Relaxed structures from a DFT study of a C vacancy near the interface of SiO2 on 4H-SiC(11-20)

They can include metastable forms and reference structures, such as a clean host or a free molecule. Learned potentials proposed many of the starting structures, and made any amorphous part.

A periodic cell (C79H4O57Si106), relaxed in HSE06:
246
Lattice="10.6618 0 0 0 10.0772 0 0.455 0.5969 26.1351" pbc="T T T"
C 2.82 2.061 0.622
C 8.131 2.099 0.552
Si 1.04 7.74 0.611
C 6.517 9.497 0.592
Si 2.803 0.176 0.739
Si 8.241 0.188 0.691
Si 4.584 5.185 0.733
C 4.575 7.084 0.654
Si 6.378 7.603 0.67
Si 1.017 2.617 0.776
Si 6.352 2.71 0.791
C 0.912 4.501 0.784
C 6.342 4.58 0.842
Si 9.896 5.31 0.849
C 9.955 7.138 0.8
O 1.214 9.707 1.117
Si 5.514 0.142 2.168
Si 3.707 2.682 2.209
Si 9.021 2.709 2.17
C 3.673 4.575 2.245
Si 1.893 5.223 2.245
C 1.92 7.142 2.229
C 7.262 7.096 2.249
Si 3.701 7.718 2.227
C 3.733 9.623 2.221
C 9.087 9.643 2.248
C 0.135 2.048 2.285
C 5.475 2.034 2.274
C 9.016 4.581 2.319
Si 7.25 5.211 2.335
Si 9.043 7.739 2.255
Si 0.174 0.196 2.358
C 8.142 2.072 3.744
C 6.39 9.61 3.737
Si 2.837 0.173 3.782
Si 8.161 0.183 3.776
C 2.809 2.067 3.757
Si 1.034 2.706 3.806
Si 6.362 2.678 3.799
C 1.031 4.592 3.806
C 6.344 4.568 3.832
Si 4.574 5.205 3.789
Si 9.914 5.215 3.826
C 4.594 7.103 3.767
C 9.919 7.114 3.804
Si 1.038 7.727 3.784
Si 6.373 7.724 3.772
C 1.057 9.618 3.839
Si 5.489 0.168 5.296
C 0.142 2.072 5.335
C 5.474 2.059 5.329
Si 3.698 2.689 5.308
Si 9.026 2.695 5.307
C 3.693 4.577 5.326
C 9.024 4.581 5.348
Si 1.922 5.214 5.336
Si 7.247 5.209 5.347
C 1.929 7.106 5.324
C 7.256 7.105 5.317
Si 3.704 7.726 5.308
Si 9.033 7.734 5.329
C 3.715 9.616 5.311
C 9.034 9.626 5.322
Si 0.151 0.176 5.352
C 2.805 2.066 6.842
C 8.136 2.068 6.848
C 4.593 7.104 6.843
Si 6.368 7.729 6.849
C 6.367 9.618 6.842
Si 2.815 0.172 6.851
Si 8.14 0.175 6.854
Si 1.029 2.696 6.872
Si 6.36 2.689 6.865
C 1.032 4.583 6.872
C 6.36 4.578 6.876
Si 4.587 5.21 6.86
Si 9.918 5.214 6.871
C 9.923 7.109 6.863
Si 1.038 7.73 6.86
C 1.038 9.62 6.875
C 5.467 2.066 8.4
C 10.797 2.071 8.411
Si 3.691 2.69 8.382
Si 9.022 2.694 8.393
C 3.698 4.578 8.394
C 9.03 4.582 8.4
Si 1.925 5.213 8.405
Si 7.255 5.212 8.403
C 1.929 7.108 8.394
C 7.26 7.107 8.384
Si 3.704 7.728 8.376
Si 9.035 7.734 8.393
C 3.698 9.617 8.386
C 9.026 9.623 8.39
Si 5.472 10.249 8.383
Si 10.802 10.254 8.405
C 2.794 2.062 9.907
C 8.126 2.07 9.929
Si 6.352 2.692 9.942
C 1.037 4.583 9.944
C 6.367 4.581 9.938
Si 4.593 5.209 9.928
Si 9.925 5.214 9.927
C 4.6 7.102 9.9
C 9.932 7.109 9.924
Si 1.041 7.734 9.93
Si 6.375 7.732 9.916
C 1.023 9.626 9.94
C 6.356 9.622 9.921
Si 2.8 10.247 9.922
Si 8.131 10.252 9.923
Si 1.021 2.695 9.955
Si 3.674 2.685 11.436
C 7.289 7.11 11.441
Si 3.712 7.718 11.427
C 5.45 2.072 11.482
C 10.778 2.086 11.514
Si 9.008 2.697 11.465
C 3.703 4.568 11.461
C 9.041 4.585 11.457
Si 1.937 5.216 11.477
Si 7.264 5.213 11.466
C 1.938 7.109 11.458
Si 9.059 7.741 11.459
C 3.686 9.608 11.457
C 9.014 9.628 11.456
Si 5.449 10.257 11.455
Si 10.789 10.264 11.477
C 2.738 2.041 12.912
C 4.657 7.042 12.895
Si 6.39 7.746 12.949
C 8.089 2.054 12.996
Si 6.335 2.693 13.037
C 1.086 4.628 13.047
C 6.384 4.576 13.018
Si 4.604 5.165 13.003
Si 9.956 5.238 12.968
C 9.961 7.12 13
Si 1.08 7.751 13.008
C 1.004 9.627 13.009
C 6.31 9.637 12.985
Si 2.77 10.239 12.989
Si 8.089 10.233 12.986
Si 1.021 2.73 13.063
Si 3.573 2.603 14.432
Si 8.982 2.739 14.442
Si 3.862 7.691 14.389
C 9.04 4.619 14.475
Si 7.288 5.309 14.494
C 2.081 7.215 14.527
C 7.267 7.168 14.495
Si 9.026 7.709 14.521
C 3.718 9.532 14.484
C 8.992 9.565 14.464
Si 10.7 10.226 14.507
C 10.726 2.047 14.594
C 5.36 2.051 14.564
C 3.728 4.506 14.584
Si 1.997 5.336 14.592
Si 5.447 10.231 14.572
H 8.499 9.94 15.368
H 2.88 2.093 15.63
O 4.761 7.275 15.723
O 0.965 5.069 15.817
O 9.703 6.931 15.844
O 3.061 9.484 15.792
O 6.203 9.475 15.823
O 5.475 2.702 15.86
O 6.431 5.018 15.853
Si 10.022 5.325 15.906
O 0.566 9.474 15.856
O 0.34 2.444 15.981
O 8.463 2.352 15.966
Si 4.989 4.29 15.985
Si 6.294 7.831 15.959
Si 1.786 8.417 15.954
Si 9.694 2.823 16.939
O 9.611 4.44 17.21
O 1.651 7.625 17.344
O 4.352 4.611 17.421
O 6.928 7.5 17.415
O 9.696 2.097 18.346
Si 1.692 7.793 18.945
Si 7.124 8.129 18.904
Si 4.525 4.282 18.984
O 8.563 8.878 18.988
O 5.813 9.058 19.123
O 3.264 8.042 19.235
O 3.979 2.813 19.277
O 6.085 4.319 19.368
O 0.58 8.901 19.351
O 3.677 10.44 19.609
O 1.367 6.466 19.823
Si 4.372 9.032 19.845
Si 9.312 2.124 19.91
O 3.707 5.316 19.889
Si 9.793 9.206 20.009
O 7.762 2.471 20.134
O 7.131 7.073 20.115
Si 3.287 1.752 20.243
O 1.701 2.015 20.261
O 9.666 0.666 20.45
Si 6.859 3.697 20.644
O 10.156 3.203 20.761
Si 2.435 5.718 20.794
Si 0.983 2.993 21.326
O 7.704 4.881 21.321
O 1.725 4.42 21.423
O 9.681 8.413 21.399
O 4.576 8.67 21.403
Si 7.11 6.356 21.561
O 3.722 1.784 21.795
O 5.815 3.229 21.761
O 2.981 6.649 22.01
O 5.591 6.354 22.133
Si 4.377 7.395 22.375
Si 4.996 2.205 22.672
O 8.01 7.03 22.706
O 1.03 2.297 22.797
Si 8.943 8.334 22.829
O 5.892 0.922 23.006
O 8.008 9.598 23.175
Si 7.184 0.67 23.933
O 4.418 7.952 23.892
O 8.075 2.018 23.986
O 10.046 8.148 23.978
O 4.527 2.877 24.053
O 10.064 3.731 24.099
Si 0.877 3.093 24.191
O 2.229 3.995 24.383
O 7.605 4.539 24.465
Si 8.661 3.293 24.796
Si 3.647 3.642 25.149
Si 3.958 8.307 25.388
Si 10.464 8.877 25.373
O 6.5 10.427 25.395
Si 7.781 5.764 25.539
O 7.46 7.377 25.483
O 0.819 2.359 25.642
O 4.335 5.059 25.561
O 3.667 9.934 25.589
O 9.48 10.193 25.561
O 9.378 5.571 25.734
O 2.524 7.598 25.668
H 6.036 2.861 25.761
H 1.851 5.503 26.029

A periodic cell (C79H4O57Si106, charge -1, net moment 1 μB), relaxed in HSE06:
246
Lattice="10.6618 0 0 0 10.0772 0 0.455 0.5969 26.1351" pbc="T T T"
C 8.119 2.1 0.544
C 2.847 2.118 0.622
C 6.457 9.511 0.617
Si 8.181 0.19 0.711
Si 4.577 5.202 0.735
C 4.569 7.093 0.671
Si 6.359 7.614 0.686
Si 1.026 7.79 0.723
Si 1.037 2.626 0.792
Si 6.345 2.714 0.795
C 0.917 4.512 0.779
C 6.337 4.586 0.844
Si 9.902 5.306 0.819
C 9.947 7.137 0.75
Si 2.653 0.222 0.869
Si 0.387 0.075 2.162
Si 5.485 0.144 2.175
Si 3.715 2.691 2.207
Si 9.053 2.693 2.156
C 3.683 4.579 2.25
Si 1.901 5.217 2.249
C 7.274 7.101 2.248
Si 9.059 7.77 2.237
C 9.112 9.655 2.203
C 0.15 2.018 2.267
C 5.478 2.037 2.28
C 9.027 4.585 2.3
Si 7.261 5.216 2.329
C 1.941 7.118 2.286
Si 3.705 7.729 2.251
C 3.727 9.621 2.271
Si 8.197 0.186 3.732
C 8.156 2.077 3.733
C 6.409 9.617 3.732
Si 2.841 0.169 3.796
C 2.818 2.066 3.759
Si 1.033 2.679 3.779
Si 6.375 2.677 3.792
C 1.036 4.577 3.804
C 6.355 4.569 3.829
Si 4.584 5.21 3.785
Si 9.927 5.216 3.808
C 4.611 7.104 3.782
C 9.932 7.117 3.787
Si 1.053 7.741 3.794
Si 6.385 7.735 3.769
C 1.088 9.613 3.831
Si 0.167 0.175 5.31
Si 5.506 0.166 5.287
C 0.149 2.068 5.328
C 5.485 2.06 5.326
Si 3.706 2.687 5.297
Si 9.039 2.694 5.289
C 3.703 4.576 5.325
C 9.034 4.583 5.337
Si 1.93 5.21 5.325
Si 7.259 5.212 5.337
C 1.94 7.099 5.337
C 7.269 7.107 5.316
Si 3.715 7.728 5.31
Si 9.046 7.738 5.309
C 3.734 9.616 5.329
C 9.048 9.627 5.302
Si 2.824 0.171 6.844
Si 8.155 0.175 6.831
C 2.814 2.066 6.84
C 8.146 2.069 6.84
C 4.605 7.103 6.847
Si 6.38 7.731 6.84
C 6.383 9.618 6.84
Si 1.036 2.691 6.856
Si 6.37 2.689 6.853
C 1.04 4.579 6.869
C 6.37 4.578 6.872
Si 4.596 5.21 6.851
Si 9.928 5.214 6.856
C 9.933 7.109 6.854
Si 1.049 7.732 6.853
C 1.046 9.621 6.863
C 5.476 2.067 8.395
C 10.805 2.07 8.405
Si 3.698 2.689 8.371
Si 9.031 2.694 8.378
C 3.706 4.578 8.391
C 9.038 4.582 8.392
Si 1.932 5.212 8.393
Si 7.264 5.213 8.392
C 1.938 7.108 8.395
C 7.27 7.107 8.382
Si 3.714 7.729 8.37
Si 9.045 7.734 8.379
C 3.707 9.617 8.387
C 9.036 9.623 8.38
Si 5.482 10.249 8.371
Si 0.15 10.252 8.386
C 2.802 2.063 9.902
C 8.134 2.07 9.922
Si 1.028 2.695 9.942
Si 6.359 2.692 9.931
C 1.044 4.583 9.939
C 6.375 4.581 9.934
Si 4.6 5.209 9.919
Si 9.932 5.215 9.914
C 4.609 7.102 9.899
C 9.94 7.109 9.918
Si 1.049 7.735 9.921
Si 6.383 7.732 9.906
C 1.03 9.627 9.933
C 6.364 9.622 9.917
Si 2.808 10.247 9.913
Si 8.14 10.252 9.907
Si 3.68 2.686 11.426
C 7.296 7.111 11.438
Si 3.719 7.719 11.418
Si 9.065 7.742 11.448
C 9.021 9.629 11.448
Si 5.457 10.258 11.445
C 5.457 2.073 11.477
C 10.784 2.087 11.508
Si 9.015 2.697 11.454
C 3.709 4.568 11.456
C 9.047 4.585 11.45
Si 1.943 5.216 11.467
Si 7.271 5.214 11.457
C 1.944 7.11 11.455
C 3.693 9.609 11.454
Si 10.796 10.265 11.464
C 2.744 2.042 12.906
C 4.663 7.043 12.89
Si 6.396 7.747 12.942
C 8.095 2.055 12.99
Si 6.34 2.694 13.029
C 1.091 4.629 13.041
C 6.389 4.577 13.013
Si 4.609 5.166 12.994
Si 9.96 5.239 12.958
C 9.966 7.121 12.995
Si 1.085 7.752 12.999
C 1.01 9.628 13.002
C 6.316 9.638 12.98
Si 2.776 10.239 12.98
Si 8.096 10.234 12.974
Si 1.026 2.731 13.053
Si 3.578 2.605 14.423
Si 8.987 2.741 14.434
Si 3.866 7.693 14.38
C 9.044 4.621 14.468
Si 7.291 5.31 14.488
C 2.085 7.217 14.521
C 7.27 7.17 14.493
Si 9.03 7.71 14.513
C 3.722 9.534 14.478
C 8.997 9.566 14.456
Si 10.706 10.228 14.497
C 10.732 2.049 14.586
C 5.365 2.053 14.559
C 3.732 4.507 14.577
Si 2.002 5.337 14.582
Si 5.453 10.232 14.564
H 8.504 9.944 15.358
H 2.887 2.096 15.624
O 4.76 7.276 15.717
O 6.432 5.019 15.848
O 0.97 5.073 15.81
O 9.707 6.934 15.838
O 0.571 9.478 15.848
O 3.066 9.486 15.787
O 6.205 9.476 15.818
O 5.477 2.704 15.857
Si 10.026 5.327 15.896
Si 1.791 8.419 15.947
O 0.347 2.446 15.974
O 8.471 2.355 15.961
Si 4.989 4.292 15.98
Si 6.292 7.831 15.954
Si 9.703 2.826 16.933
O 9.617 4.445 17.202
O 1.651 7.631 17.339
O 4.342 4.615 17.412
O 6.905 7.497 17.419
O 9.711 2.108 18.342
Si 1.67 7.804 18.942
Si 7.089 8.124 18.912
Si 4.504 4.304 18.982
O 8.527 8.873 18.988
O 5.784 9.058 19.127
O 3.23 8.081 19.248
O 3.924 2.854 19.292
O 0.542 8.902 19.329
O 6.067 4.317 19.351
O 3.693 10.475 19.608
O 1.353 6.474 19.815
Si 9.311 2.137 19.905
O 3.709 5.365 19.879
Si 4.349 9.053 19.866
Si 9.762 9.209 20.001
O 7.762 2.497 20.104
O 7.078 7.069 20.122
Si 3.269 1.77 20.261
O 1.678 2 20.273
O 9.64 0.67 20.436
Si 6.838 3.698 20.632
O 10.15 3.209 20.765
Si 2.428 5.736 20.791
Si 0.977 2.995 21.338
O 7.65 4.891 21.328
O 1.733 4.42 21.395
O 9.654 8.413 21.387
O 4.541 8.692 21.422
Si 7.052 6.364 21.578
O 5.792 3.202 21.726
O 3.699 1.793 21.811
O 2.946 6.672 22.012
O 5.545 6.392 22.174
Si 4.326 7.435 22.423
Si 4.981 2.21 22.688
O 7.98 7.035 22.696
O 1.03 2.307 22.803
Si 8.897 8.347 22.809
O 5.865 0.927 23.029
O 7.954 9.607 23.126
O 4.324 8.008 23.928
Si 7.165 0.669 23.959
O 8.044 2.03 23.974
O 4.535 2.933 24.04
O 9.996 8.159 23.961
O 10.057 3.709 24.096
Si 0.88 3.091 24.212
O 2.229 4 24.38
O 7.594 4.545 24.457
Si 8.647 3.293 24.798
Si 3.654 3.673 25.162
Si 10.226 8.857 25.397
O 6.458 10.427 25.407
O 4.338 5.104 25.542
Si 7.772 5.764 25.542
O 7.467 7.387 25.496
Si 3.889 8.343 25.457
O 9.214 10.131 25.494
O 1.027 9.488 25.597
O 0.827 2.364 25.657
O 9.371 5.553 25.714
O 3.604 9.95 25.724
H 6.025 2.871 25.766
O 2.501 7.575 25.78
H 1.869 5.525 26.037

A periodic cell (C79H4O57Si106, charge -2), relaxed in HSE06:
246
Lattice="10.6618 0 0 0 10.0772 0 0.455 0.5969 26.1351" pbc="T T T"
C 8.12 2.093 0.541
C 2.879 2.153 0.613
C 6.448 9.507 0.618
Si 8.171 0.175 0.716
Si 4.574 5.213 0.737
C 4.559 7.098 0.676
C 9.923 7.14 0.745
Si 6.349 7.612 0.693
Si 1.053 2.618 0.805
Si 6.348 2.708 0.8
C 0.923 4.511 0.783
C 6.334 4.581 0.848
Si 9.912 5.317 0.819
Si 0.968 7.925 0.834
Si 2.664 0.263 0.886
Si 0.459 10.039 2.092
Si 5.491 0.131 2.183
Si 3.729 2.695 2.204
Si 9.069 2.68 2.151
Si 9.048 7.775 2.232
C 9.081 9.652 2.206
C 0.154 1.986 2.257
C 5.488 2.027 2.285
C 3.693 4.573 2.254
C 9.029 4.579 2.299
Si 1.906 5.212 2.259
Si 7.263 5.211 2.33
C 1.955 7.076 2.33
C 7.263 7.093 2.256
Si 3.694 7.72 2.263
C 3.746 9.611 2.28
Si 8.197 0.179 3.722
C 8.16 2.072 3.736
C 6.41 9.612 3.747
Si 2.841 0.162 3.782
C 2.823 2.059 3.755
Si 1.027 2.654 3.763
Si 6.382 2.669 3.792
C 1.033 4.555 3.81
C 6.357 4.562 3.834
Si 4.586 5.208 3.785
Si 9.931 5.209 3.802
C 4.614 7.098 3.795
C 9.931 7.111 3.787
Si 1.058 7.731 3.794
Si 6.382 7.731 3.773
C 1.104 9.6 3.83
Si 0.172 0.163 5.291
Si 5.503 0.156 5.287
C 0.149 2.056 5.33
C 5.485 2.051 5.33
Si 3.705 2.678 5.289
Si 9.042 2.686 5.283
C 3.703 4.566 5.327
C 9.035 4.575 5.34
Si 1.928 5.199 5.32
Si 7.261 5.205 5.335
C 7.272 7.099 5.323
Si 3.711 7.722 5.311
Si 9.049 7.732 5.303
C 3.735 9.609 5.333
C 9.051 9.619 5.302
C 1.939 7.086 5.354
Si 2.822 0.161 6.836
Si 8.157 0.166 6.823
C 2.813 2.057 6.841
C 8.146 2.061 6.842
Si 1.035 2.681 6.848
Si 6.37 2.68 6.849
Si 4.595 5.202 6.847
Si 6.38 7.724 6.838
C 6.384 9.611 6.845
C 1.039 4.568 6.873
C 6.37 4.57 6.875
Si 9.929 5.206 6.852
C 4.606 7.095 6.854
C 9.933 7.101 6.859
Si 1.049 7.723 6.852
C 1.044 9.612 6.862
C 5.474 2.059 8.398
C 10.804 2.061 8.407
Si 3.696 2.68 8.365
Si 9.03 2.685 8.373
C 3.705 4.569 8.394
C 9.037 4.574 8.395
Si 1.931 5.204 8.39
Si 7.263 5.205 8.389
C 1.937 7.099 8.403
C 7.27 7.099 8.387
Si 3.712 7.721 8.368
Si 9.044 7.726 8.375
C 3.706 9.609 8.39
C 9.035 9.615 8.383
Si 0.149 10.243 8.379
Si 5.481 10.24 8.367
C 2.8 2.054 9.904
C 8.132 2.062 9.924
Si 1.026 2.686 9.937
Si 6.357 2.684 9.928
C 1.042 4.574 9.942
C 6.373 4.573 9.937
Si 4.598 5.201 9.915
Si 9.93 5.206 9.911
C 4.607 7.094 9.903
C 9.938 7.101 9.922
Si 1.048 7.727 9.92
Si 6.381 7.724 9.905
C 1.029 9.619 9.935
C 6.362 9.614 9.92
Si 2.807 10.239 9.909
Si 8.139 10.244 9.903
Si 3.678 2.677 11.423
C 7.293 7.103 11.443
Si 3.716 7.711 11.417
Si 9.063 7.734 11.446
Si 5.454 10.249 11.443
C 5.454 2.064 11.48
C 10.781 2.079 11.509
Si 9.012 2.689 11.452
C 3.707 4.56 11.458
C 9.045 4.577 11.453
Si 1.94 5.208 11.465
Si 7.268 5.206 11.455
C 1.942 7.102 11.459
C 3.69 9.601 11.456
C 9.019 9.621 11.45
Si 10.794 10.257 11.461
C 2.74 2.034 12.906
C 4.66 7.035 12.893
Si 6.393 7.739 12.942
C 8.091 2.047 12.993
Si 1.023 2.723 13.05
Si 6.337 2.686 13.028
C 1.088 4.621 13.043
C 6.386 4.57 13.015
Si 4.606 5.158 12.992
Si 9.957 5.231 12.957
C 9.963 7.113 12.998
Si 1.082 7.744 12.999
C 1.007 9.62 13.003
C 6.314 9.63 12.982
Si 2.773 10.231 12.978
Si 8.093 10.226 12.973
Si 3.574 2.597 14.421
Si 8.985 2.733 14.435
Si 3.861 7.685 14.379
C 9.04 4.613 14.471
Si 7.286 5.302 14.489
C 2.081 7.21 14.524
C 7.265 7.162 14.497
Si 9.026 7.702 14.513
C 3.718 9.527 14.478
C 8.994 9.558 14.457
Si 10.703 10.22 14.494
C 5.361 2.046 14.56
C 10.729 2.042 14.584
C 3.728 4.5 14.577
Si 1.998 5.329 14.58
Si 5.449 10.224 14.562
H 8.502 9.935 15.36
H 2.886 2.09 15.624
O 4.754 7.27 15.719
O 0.967 5.067 15.811
O 9.702 6.926 15.841
O 0.568 9.473 15.848
O 3.062 9.48 15.788
O 6.2 9.469 15.82
O 5.474 2.696 15.858
O 6.426 5.011 15.851
Si 10.023 5.321 15.895
Si 1.787 8.413 15.948
O 8.472 2.347 15.965
O 0.348 2.44 15.973
Si 4.982 4.284 15.98
Si 6.286 7.824 15.957
Si 9.707 2.819 16.934
O 9.617 4.438 17.203
O 1.644 7.63 17.342
O 4.328 4.609 17.409
O 6.89 7.489 17.424
O 9.725 2.101 18.343
Si 1.649 7.81 18.946
Si 7.065 8.115 18.92
Si 4.49 4.313 18.984
O 8.501 8.868 18.992
O 5.761 9.049 19.13
O 3.893 2.875 19.309
O 6.055 4.319 19.339
O 3.201 8.108 19.26
O 0.511 8.9 19.32
O 3.711 10.495 19.616
O 1.338 6.475 19.811
Si 9.31 2.139 19.905
O 3.704 5.394 19.866
Si 4.334 9.06 19.885
Si 9.736 9.204 20.007
O 7.763 2.516 20.077
O 7.046 7.061 20.127
Si 3.263 1.777 20.282
O 1.669 1.983 20.285
O 9.616 0.667 20.435
Si 6.827 3.701 20.623
O 10.149 3.206 20.766
Si 2.42 5.743 20.788
Si 0.975 2.99 21.347
O 7.623 4.896 21.331
O 1.737 4.413 21.37
O 9.633 8.402 21.385
O 4.519 8.695 21.438
Si 7.02 6.366 21.592
O 5.778 3.183 21.697
O 3.692 1.796 21.829
O 2.922 6.679 22.009
O 5.514 6.4 22.189
Si 4.294 7.444 22.453
Si 4.981 2.216 22.701
O 7.954 7.04 22.695
O 1.034 2.313 22.808
Si 8.879 8.347 22.817
O 5.868 0.936 23.037
O 7.941 9.614 23.107
Si 7.172 0.672 23.974
O 8.045 2.036 23.969
O 4.552 2.977 24.03
O 4.263 8.014 23.95
O 9.978 8.145 23.956
O 10.06 3.705 24.088
Si 0.889 3.102 24.221
O 2.24 4.013 24.363
O 7.596 4.546 24.457
Si 8.653 3.294 24.808
Si 3.663 3.703 25.165
Si 10.22 8.857 25.393
O 6.446 10.424 25.407
O 4.338 5.144 25.526
O 7.46 7.378 25.501
Si 3.846 8.381 25.494
O 9.164 10.11 25.479
Si 7.775 5.759 25.554
O 0.983 9.54 25.565
O 0.842 2.374 25.657
O 9.373 5.533 25.72
O 3.624 9.999 25.726
H 6.023 2.867 25.773
O 2.455 7.669 25.863
H 1.881 5.543 26.053

A periodic cell (C79H4O57Si106, charge -2), relaxed in HSE06:
246
Lattice="10.6618 0 0 0 10.0772 0 0.455 0.5969 26.1351" pbc="T T T"
C 2.806 1.961 0.619
C 8.13 2.101 0.552
Si 1.241 8.191 0.637
C 6.475 9.511 0.633
Si 2.814 9.978 0.626
Si 8.187 0.184 0.736
C 4.595 7.048 0.683
Si 6.366 7.609 0.696
Si 1.03 2.58 0.803
Si 6.359 2.715 0.8
C 0.949 4.502 0.774
Si 4.589 5.168 0.751
Si 9.978 5.404 0.817
C 10.072 7.259 0.769
C 6.361 4.58 0.853
Si 5.486 0.144 2.189
Si 3.687 2.636 2.187
Si 9.054 2.726 2.163
Si 1.904 5.257 2.237
Si 3.703 7.715 2.245
Si 9.077 7.784 2.23
Si 0.188 0.084 2.257
C 0.129 2.035 2.297
C 5.475 2.035 2.278
C 3.675 4.548 2.252
C 9.052 4.624 2.292
Si 7.277 5.226 2.332
C 7.288 7.106 2.254
C 1.949 7.153 2.288
C 3.749 9.604 2.254
C 9.012 9.661 2.283
C 8.143 2.092 3.744
Si 2.818 0.156 3.762
Si 8.147 0.197 3.777
C 2.806 2.053 3.761
Si 1.024 2.691 3.789
Si 6.364 2.683 3.792
C 1.041 4.588 3.808
C 6.358 4.571 3.833
Si 4.581 5.197 3.78
Si 9.934 5.231 3.811
C 4.618 7.09 3.788
C 9.933 7.127 3.801
Si 1.061 7.746 3.785
Si 6.384 7.732 3.773
C 6.379 9.616 3.767
C 1.057 9.619 3.872
Si 0.154 0.179 5.336
Si 5.473 0.163 5.294
C 0.142 2.074 5.343
C 5.473 2.059 5.332
Si 3.693 2.681 5.291
Si 9.033 2.701 5.292
C 3.698 4.57 5.33
C 9.032 4.588 5.345
Si 1.926 5.215 5.324
Si 7.256 5.213 5.338
C 7.269 7.107 5.327
Si 3.707 7.723 5.303
Si 9.043 7.742 5.313
C 3.705 9.612 5.326
C 9.033 9.632 5.331
C 1.934 7.103 5.352
Si 2.805 0.166 6.842
Si 8.141 0.175 6.845
C 2.804 2.062 6.846
Si 4.589 5.207 6.849
Si 6.371 7.73 6.841
C 8.137 2.071 6.85
Si 1.029 2.694 6.861
Si 6.36 2.688 6.853
C 1.036 4.581 6.878
C 6.364 4.577 6.878
Si 9.924 5.216 6.859
C 4.598 7.101 6.853
C 9.928 7.11 6.867
Si 1.043 7.734 6.86
C 1.029 9.621 6.897
C 6.365 9.618 6.852
C 5.467 2.064 8.402
C 10.796 2.069 8.418
Si 3.689 2.686 8.37
Si 9.022 2.693 8.382
C 3.7 4.575 8.398
C 9.032 4.581 8.401
Si 1.926 5.212 8.396
Si 7.257 5.211 8.392
C 1.931 7.106 8.409
C 7.263 7.105 8.39
Si 3.706 7.726 8.371
Si 9.037 7.733 8.384
C 3.696 9.615 8.394
C 9.024 9.622 8.398
Si 5.47 10.246 8.376
Si 10.801 10.251 8.403
C 2.793 2.059 9.909
C 8.125 2.067 9.931
Si 1.02 2.692 9.947
Si 6.35 2.688 9.932
C 1.038 4.58 9.948
C 6.368 4.577 9.94
Si 4.593 5.205 9.92
Si 9.926 5.212 9.918
C 4.601 7.098 9.905
C 9.933 7.106 9.928
Si 1.042 7.733 9.927
Si 6.375 7.729 9.908
C 6.354 9.619 9.926
Si 2.798 10.243 9.916
Si 8.13 10.249 9.917
C 1.021 9.624 9.953
Si 3.672 2.68 11.429
C 7.289 7.105 11.443
Si 3.712 7.714 11.421
Si 5.448 10.252 11.448
C 5.449 2.067 11.483
C 10.777 2.082 11.518
Si 9.007 2.692 11.459
C 3.703 4.563 11.463
C 9.041 4.581 11.458
Si 1.937 5.212 11.471
Si 7.264 5.209 11.459
C 1.938 7.105 11.465
Si 9.059 7.737 11.453
C 3.684 9.604 11.462
C 9.013 9.624 11.461
Si 10.788 10.26 11.476
C 2.736 2.035 12.912
C 4.657 7.036 12.896
Si 6.39 7.74 12.942
C 8.088 2.048 12.998
Si 6.333 2.687 13.029
C 1.086 4.623 13.049
C 6.383 4.571 13.018
Si 4.603 5.159 12.998
Si 9.954 5.232 12.963
C 9.961 7.114 13.003
Si 1.079 7.745 13.005
C 1.003 9.621 13.015
C 6.31 9.63 12.985
Si 2.768 10.233 12.985
Si 8.089 10.227 12.982
Si 1.019 2.725 13.058
Si 3.572 2.597 14.425
Si 8.981 2.733 14.439
Si 3.86 7.686 14.384
C 9.038 4.613 14.475
Si 7.284 5.302 14.49
C 2.08 7.209 14.529
C 7.264 7.162 14.491
Si 9.024 7.702 14.518
C 3.714 9.527 14.482
C 8.991 9.558 14.467
Si 10.7 10.218 14.507
C 5.359 2.044 14.556
C 10.725 2.041 14.593
C 3.728 4.499 14.585
Si 1.996 5.329 14.588
Si 5.445 10.224 14.562
H 8.498 9.931 15.371
H 2.888 2.089 15.63
O 4.757 7.272 15.721
O 0.964 5.064 15.817
O 9.699 6.923 15.845
O 3.06 9.48 15.792
O 6.198 9.472 15.818
O 5.484 2.691 15.853
O 6.427 5.012 15.853
Si 10.019 5.316 15.902
Si 6.291 7.827 15.948
O 0.565 9.467 15.859
O 8.464 2.346 15.966
O 0.341 2.437 15.982
Si 4.989 4.274 15.984
Si 1.787 8.409 15.955
Si 9.696 2.812 16.941
O 9.613 4.431 17.209
O 1.656 7.614 17.342
O 4.347 4.568 17.421
O 6.927 7.494 17.399
O 9.701 2.08 18.341
Si 1.688 7.764 18.949
Si 7.117 8.098 18.9
Si 4.513 4.236 18.989
O 8.552 8.854 18.983
O 5.804 9.016 19.137
O 3.254 8.025 19.244
O 3.946 2.778 19.29
O 0.565 8.861 19.345
O 6.077 4.261 19.355
O 3.696 10.41 19.644
O 1.36 6.425 19.802
Si 9.315 2.092 19.911
O 3.694 5.289 19.864
Si 4.37 8.993 19.882
Si 9.782 9.167 20.016
O 7.761 2.433 20.114
O 7.136 7.003 20.065
Si 3.288 1.716 20.289
O 1.698 1.954 20.3
O 9.668 0.631 20.436
Si 6.855 3.652 20.642
O 10.159 3.167 20.756
Si 2.426 5.677 20.785
O 7.712 4.841 21.292
Si 0.975 2.946 21.356
O 1.722 4.374 21.397
O 9.663 8.364 21.393
O 4.576 8.609 21.427
Si 7.084 6.305 21.526
O 5.803 3.192 21.742
O 3.736 1.752 21.829
O 5.552 6.255 22.034
O 2.96 6.611 21.991
Si 4.375 7.314 22.391
Si 5.016 2.178 22.712
O 7.927 7.039 22.664
O 1.003 2.271 22.82
Si 8.893 8.317 22.821
O 5.942 0.921 23.02
O 8.009 9.62 23.116
O 8.11 2.057 23.937
O 4.482 7.779 23.91
Si 7.243 0.687 23.965
O 9.948 8.088 23.991
O 4.558 2.889 24.059
O 10.083 3.756 24.103
Si 0.877 3.072 24.229
O 2.252 3.937 24.373
O 7.641 4.568 24.474
Si 8.681 3.305 24.807
Si 3.65 3.583 25.194
O 1.046 9.563 25.34
Si 4.016 8.301 25.387
Si 10.278 8.869 25.38
O 4.087 9.951 25.422
O 6.573 10.501 25.421
O 7.469 7.395 25.497
O 9.235 10.131 25.527
O 4.34 5.008 25.593
Si 7.808 5.784 25.567
O 0.774 2.361 25.673
O 9.41 5.636 25.739
O 2.561 7.697 25.713
H 6.043 2.886 25.765
H 1.918 5.524 26.043
